Relaxed structures: P21/c La2SiO5(100) on Pbcn BiVO4(010)

1 cell of La2SiO5(100) on 2 of BiVO4(010), with [001] along [10-1]; the film is strained by +4.3% and −3.9% in the plane and +0.0% along its normal. The learned potential PET-MAD placed the film on the substrate, for up to three pairs of terminations. DFT then relaxed up to 6 Å on each side of the interface, with the rest of the substrate held and the rest of the film rigid, and the same atoms of each slab alone.

The interface (16 Bi, 24 La, 124 O, 12 Si and 16 V atoms), relaxed in r2SCAN+rVV10:
192
Lattice="5.0138 5.2567 0 -5.0138 5.2567 0 0 0 64" pbc="T T F"
O 1.741 2.43 7.591
O -1.748 5.453 7.584
O 3.266 5.453 7.584
O 1.741 7.686 7.591
V -2.508 6.568 8.54
V 2.506 6.568 8.54
Bi 0.001 3.939 8.559
Bi 0.001 9.196 8.559
O -1.226 2.207 9.453
O -3.784 5.672 9.458
O 1.23 5.672 9.458
O -1.226 7.463 9.453
O 1.199 3.08 10.304
O -1.198 4.799 10.301
O 3.816 4.799 10.301
O 1.199 8.337 10.304
V -2.508 3.944 11.141
V 2.506 3.944 11.141
Bi 0 1.316 11.251
Bi 0 6.572 11.251
O -1.792 2.84 12.174
O -3.222 5.048 12.175
O 1.792 5.048 12.175
O -1.792 8.096 12.174
O 0.737 2.415 13.53
O -0.737 5.47 13.53
O 4.276 5.47 13.53
O 0.737 7.671 13.53
Bi -2.507 3.942 14.425
Bi 2.507 3.942 14.425
V 0 1.314 14.578
V 0 6.571 14.578
O -1.279 2.19 15.434
O -3.735 5.695 15.434
O 1.279 5.695 15.434
O -1.279 7.447 15.434
O 1.279 3.066 16.243
O -1.279 4.819 16.243
O 3.735 4.819 16.243
O 1.279 8.323 16.243
V 0 3.942 17.099
V 0 9.199 17.099
Bi -2.507 6.571 17.251
Bi 2.507 6.571 17.251
O -0.737 2.842 18.146
O -4.276 5.043 18.146
O 0.737 5.043 18.146
O -0.737 8.099 18.146
O 1.77 2.415 19.493
O -1.77 5.47 19.493
O 3.244 5.47 19.493
O 1.769 7.671 19.493
Bi 0 3.942 20.388
Bi 0 9.199 20.388
V -2.507 6.571 20.54
V 2.507 6.571 20.54
O -1.228 2.19 21.396
O -3.786 5.695 21.396
O 1.228 5.695 21.396
O -1.228 7.447 21.396
O 1.228 3.066 22.205
O -1.228 4.819 22.205
O 3.786 4.819 22.205
O 1.228 8.323 22.205
V -2.507 3.942 23.061
V 2.507 3.942 23.061
Bi 0 1.314 23.214
Bi 0 6.571 23.214
O -1.77 2.842 24.109
O -3.244 5.043 24.109
O 1.769 5.043 24.109
O -1.77 8.099 24.109
O -0.737 5.509 25.408
O 0.737 7.652 25.438
O 0.764 2.373 25.52
O 4.204 5.456 25.489
Bi 2.579 3.872 26.346
Bi -2.455 3.993 26.339
V 0.014 1.251 26.529
V 0.023 6.562 26.489
O -3.771 5.583 27.328
O 1.397 5.7 27.305
O -1.19 7.473 27.348
O -1.154 2.152 27.5
O -1.163 4.807 27.965
O 1.406 8.317 28.136
O 3.756 4.766 28.283
O 1.354 3.013 28.437
V -0.082 3.952 28.997
V 0.206 9.305 28.993
Bi 2.481 6.49 29.072
Bi -2.439 6.84 29.585
O 0.592 5.224 29.914
O -4.003 5.153 29.986
O -0.315 8.179 30.116
O -0.935 3.12 30.161
O 2.085 2.586 31.51
O 2.235 5.991 32.146
La 0.228 4.505 32.246
O -2.104 5.42 32.151
La 1.229 8.852 32.206
O -0.087 0.184 32.685
Si -2.146 6.974 32.687
O -0.545 7.303 32.872
O -1.243 2.676 33.023
Si 3.584 6.282 33.002
O -2.762 7.268 34.182
O 0.091 4.798 34.531
O 1.292 8.777 34.53
O 3.38 5.968 34.626
La -0.321 7.056 35.321
La -1.595 3.118 35.437
La -4.372 5.543 35.544
La 1.984 4.179 35.725
O 0.409 2.508 36.522
O -1.928 5.321 36.523
O -0.852 9.062 36.515
O 1.693 6.698 36.583
O 1.698 4.633 38.129
O -3.976 5.361 38.087
Si -2.328 5.416 38.119
Si 1.864 6.281 38.145
O 3.375 6.53 38.709
O -2.009 6.923 38.687
La 0.58 2.513 38.926
La -0.884 9.35 38.943
O -1.651 4.301 39.058
O 0.847 7.093 39.101
O 2.428 3.283 40.719
O -0.083 0.82 40.76
La -2.315 2.609 40.894
La -0.855 6.287 40.877
O -0.1 3.849 41.111
O 0.272 8.711 41.133
Si 1.412 4.096 41.675
Si -4.423 4.961 41.701
O -2.775 5.018 41.733
O 1.579 5.743 41.691
O -2.118 2.582 43.286
O 1.517 3.688 43.263
O -4.833 5.103 43.284
O -0.853 6.556 43.288
La -2.446 4.855 44.185
La 1.325 6.158 44.161
La -1.411 8.559 44.429
La -0.169 1.998 44.453
O 3.278 5.577 45.326
O -3.003 6.861 45.327
O 0.977 8.311 45.329
O -0.36 4.469 45.35
O -0.42 2.413 46.922
Si -0.254 4.06 46.938
O -1.08 8.397 46.881
Si 0.568 8.452 46.912
O 1.257 4.309 47.502
O -4.127 4.702 47.48
La 3.476 5.55 47.719
La -3.002 7.13 47.736
O -1.271 4.872 47.894
O 1.244 7.337 47.851
O 0.31 1.063 49.513
O 2.812 3.856 49.553
La -2.973 4.066 49.67
La 0.58 5.645 49.687
O -1.846 6.49 49.926
O 2.795 6.885 49.904
Si -0.706 1.875 50.468
O -0.539 3.522 50.484
Si -1.527 7.997 50.494
O 0.12 8.054 50.526
O -0.552 1.461 52.04
O -2.961 4.337 52.075
O 0.815 5.597 52.073
O -1.935 8.139 52.069
La -0.813 3.98 52.934
La 0.531 7.82 52.966
La 2.782 5.029 53.257
La -3.487 6.354 53.265
O 1.104 3.352 54.13
O -1.145 6.264 54.124
O 2.715 7.401 54.103
O -0.051 9.823 54.11
O 2.51 5.4 55.737
O -3.146 6.043 55.734
Si 2.742 7.053 55.747
Si -1.505 6.318 55.766
O -1.443 7.864 56.322
O -0.762 1.918 56.355
La 1.024 3.487 56.371
O -0.624 5.155 56.438
O 1.59 7.988 56.37
La 0.081 9.755 56.358

The strained slab of P21/c La2SiO5(100) alone (24 La, 60 O and 12 Si atoms), relaxed in r2SCAN+rVV10:
96
Lattice="5.0138 5.2567 0 -5.0138 5.2567 0 0 0 38.4" pbc="T T F"
O 1.773 2.954 7.041
O 4.591 5.38 7.112
O 1.926 6.192 7.146
La 0.142 4.623 7.153
O -2.398 5.509 7.171
La 1.095 8.877 7.171
O -1.351 2.717 7.749
Si 3.444 6.311 7.749
Si -2.349 7.061 7.728
O -0.704 7.339 7.755
O 0.053 4.761 9.395
O 3.475 5.971 9.394
O -2.705 7.117 9.37
O 1.217 8.798 9.415
La -1.609 3.093 10.242
La -0.355 7.022 10.23
La -4.363 5.553 10.547
La 1.98 4.152 10.582
O 0.353 2.524 11.427
O -1.914 5.243 11.434
O -0.881 9.037 11.427
O 1.722 6.655 11.465
O 1.708 4.596 13.027
O -3.966 5.324 12.986
Si -2.318 5.379 13.018
Si 1.873 6.244 13.044
O 3.385 6.492 13.608
O -1.999 6.885 13.586
La 0.59 2.476 13.825
La -0.874 9.313 13.842
O -1.642 4.264 13.956
O 0.856 7.055 14
O 2.438 3.246 15.618
O -0.074 0.782 15.659
La -2.306 2.572 15.793
La -0.845 6.249 15.775
O -0.091 3.812 16.01
O 0.281 8.674 16.032
Si 1.421 4.059 16.573
Si -4.413 4.923 16.599
O -2.766 4.981 16.631
O 1.588 5.706 16.59
O -2.108 2.544 18.185
O 1.526 3.65 18.161
O -4.824 5.066 18.182
O -0.844 6.519 18.186
La -2.436 4.818 19.084
La 1.335 6.121 19.06
La -1.401 8.522 19.328
La -0.159 1.96 19.351
O -0.351 4.431 20.249
O 3.287 5.54 20.224
O -2.993 6.823 20.226
O 0.987 8.274 20.227
O -0.41 2.375 21.82
Si -0.245 4.023 21.837
O -1.07 8.36 21.779
Si 0.578 8.415 21.811
O 1.267 4.272 22.401
O -4.117 4.665 22.379
La 3.486 5.512 22.618
La -2.992 7.092 22.635
O 1.254 7.3 22.75
O -1.262 4.834 22.793
O 0.32 1.025 24.411
O 2.822 3.819 24.452
La -2.963 4.028 24.568
La 0.59 5.608 24.586
O -1.837 6.453 24.825
O 2.805 6.848 24.803
Si -0.697 1.838 25.366
O -0.53 3.485 25.383
Si -1.517 7.959 25.393
O 0.13 8.017 25.424
O -0.542 1.424 26.939
O -2.951 4.3 26.974
O 0.824 5.56 26.972
O -1.926 8.101 26.968
La -0.804 3.942 27.832
La 0.54 7.783 27.865
La 2.792 4.991 28.156
La -3.478 6.317 28.164
O 1.114 3.315 29.029
O -1.135 6.227 29.023
O 2.725 7.363 29.002
O -0.042 9.786 29.008
O 2.52 5.362 30.636
O -3.137 6.006 30.633
Si 2.752 7.016 30.646
Si -1.495 6.281 30.664
O -1.433 7.827 31.221
O -0.753 1.881 31.254
La 1.034 3.449 31.27
O -0.614 5.118 31.337
O 1.6 7.95 31.268
La 0.091 9.718 31.256
